Relaxed structures: Fm-3m Ar(100) on P63mc AlN(11-20)

2 cells of Ar(100) on 1 of AlN(11-20), with [010] along [0001]; the film is strained by +3.8% and −4.0% in the plane and +0.7% along its normal. The learned potential PET-MAD placed the film on the substrate, for up to three pairs of terminations. DFT then relaxed up to 6 Å on each side of the interface, with the rest of the substrate held and the rest of the film rigid, and the same atoms of each slab alone.

The interface (Al24Ar14N24), relaxed in r2SCAN+rVV10:
62
Lattice="4.9718 0 0 0 5.3721 0 0 0 50.4" pbc="T T F"
N 3.107 0.896 7.12
N 0.623 4.478 7.122
Al 4.869 0.734 7.292
Al 2.385 4.64 7.289
N 0.591 1.79 8.641
Al 2.488 1.804 8.604
Al 0.001 3.568 8.603
N 3.077 3.582 8.639
N 3.063 0.905 10.197
Al 4.963 0.891 10.216
N 0.577 4.468 10.196
Al 2.478 4.482 10.215
N 0.582 1.79 11.749
N 3.068 3.582 11.748
Al 2.478 1.794 11.751
Al 4.963 3.579 11.751
N 3.066 0.895 13.297
Al 4.963 0.895 13.297
N 0.58 4.477 13.297
Al 2.478 4.477 13.297
N 0.58 1.791 14.848
Al 2.478 1.791 14.848
N 3.066 3.581 14.848
Al 4.963 3.581 14.848
N 3.066 0.895 16.399
Al 4.963 0.895 16.399
N 0.58 4.477 16.399
Al 2.478 4.477 16.399
N 0.58 1.791 17.95
Al 2.478 1.791 17.95
N 3.066 3.581 17.95
Al 4.963 3.581 17.95
N 3.067 0.896 19.501
Al 4.965 0.896 19.507
N 0.581 4.477 19.502
Al 2.479 4.477 19.506
Al 2.479 1.796 21.044
Al 4.965 3.579 21.047
N 0.578 1.782 21.061
N 3.064 3.592 21.06
N 3.078 0.898 22.614
N 0.592 4.477 22.617
Al 0.002 0.886 22.658
Al 2.489 4.49 22.656
Al 2.385 1.952 23.974
Al 4.872 3.429 23.984
N 3.103 3.587 24.147
N 0.617 1.79 24.152
Ar 0.67 4.418 26.762
Ar 3.167 1.615 27.156
Ar 3.172 4.363 29.696
Ar 0.683 1.695 29.795
Ar 3.176 1.774 32.449
Ar 0.691 4.46 32.449
Ar 0.691 1.774 35.055
Ar 3.176 4.46 35.055
Ar 3.176 1.774 37.66
Ar 0.691 4.46 37.66
Ar 0.681 1.77 40.419
Ar 3.167 4.456 40.419
Ar 3.162 1.735 43.186
Ar 0.676 4.421 43.186

The strained slab of Fm-3m Ar(100) alone (Ar14), relaxed in r2SCAN+rVV10:
14
Lattice="4.9718 0 0 0 5.3721 0 0 0 30.24" pbc="T T F"
Ar 3.169 1.778 6.989
Ar 0.683 4.465 6.989
Ar 0.688 1.814 9.756
Ar 3.174 4.5 9.756
Ar 3.184 1.816 12.514
Ar 0.698 4.502 12.514
Ar 0.698 1.816 15.12
Ar 3.184 4.502 15.12
Ar 3.184 1.816 17.725
Ar 0.698 4.502 17.725
Ar 0.688 1.812 20.484
Ar 3.174 4.498 20.484
Ar 3.169 1.777 23.251
Ar 0.683 4.463 23.251
